Relaxed crystal structures

SrSn3Se4 (Pm), relaxed in r2SCAN+rVV10:
{"group": "Pm", "cell": {"a": 4.446, "b": 4.222, "c": 11.818, "beta": 91.96}, "sites": [["Sr", "1a", 0, 0, 0], ["Sn", "1a", 0.2247, 0, 0.5064], ["Sn", "1b", 0.5238, 0.5, 0.7308], ["Sn", "1b", 0.7349, 0.5, 0.2398], ["Se", "1a", 0.3324, 0, 0.2499], ["Se", "1a", 0.9318, 0, 0.7358], ["Se", "1b", 0.4928, 0.5, 0.9598], ["Se", "1b", 0.8277, 0.5, 0.4642]]}

Sn3Se3S (P21/m), relaxed in r2SCAN+rVV10:
{"group": "P2_1/m", "cell": {"a": 8.949, "b": 3.948, "c": 10.568, "beta": 100.88}, "sites": [["Sn", "2e", 0.0535, 0.25, 0.2684], ["Sn", "2e", 0.6278, 0.25, 0.4466], ["Sn", "2e", 0.6583, 0.25, 0.9295], ["Se", "2e", 0.1454, 0.25, 0.9958], ["Se", "2e", 0.1686, 0.25, 0.5565], ["Se", "2e", 0.5543, 0.25, 0.1566], ["S", "2e", 0.7424, 0.25, 0.7088]]}

ThSnSe (P4/nmm), relaxed in r2SCAN+rVV10:
{"group": "P4/nmm", "origin": 2, "cell": {"a": 4.184, "c": 9.024}, "sites": [["Th", "2c", 0.25, 0.25, 0.2878], ["Sn", "2a", 0.75, 0.25, 0], ["Se", "2c", 0.25, 0.25, 0.628]]}

Sn3Se (Pmm2), relaxed in r2SCAN+rVV10:
{"group": "Pmm2", "cell": {"a": 4.231, "b": 6.03, "c": 4.282}, "sites": [["Sn", "1a", 0, 0, 0], ["Sn", "1b", 0, 0.5, 0.0594], ["Sn", "1c", 0.5, 0, 0.5052], ["Se", "1d", 0.5, 0.5, 0.4963]]}

Sn5Se7 (C2/m), relaxed in r2SCAN+rVV10:
{"group": "C2/m", "cell": {"a": 13.222, "b": 4.012, "c": 12.471, "beta": 104.15}, "sites": [["Sn", "2a", 0, 0, 0], ["Sn", "4i", 0.1245, 0, 0.4388], ["Sn", "4i", 0.3349, 0, 0.1815], ["Se", "2d", 0, 0.5, 0.5], ["Se", "4i", 0.0131, 0, 0.7879], ["Se", "4i", 0.2697, 0, 0.6378], ["Se", "4i", 0.3523, 0, 0.9609]]}

Sn2Se3 (P-3m1), relaxed in r2SCAN+rVV10:
{"group": "P-3m1", "cell": {"a": 3.993, "c": 9.462}, "sites": [["Sn", "2d", "1/3", "2/3", 0.1905], ["Se", "1a", 0, 0, 0], ["Se", "2d", "1/3", "2/3", 0.653]]}
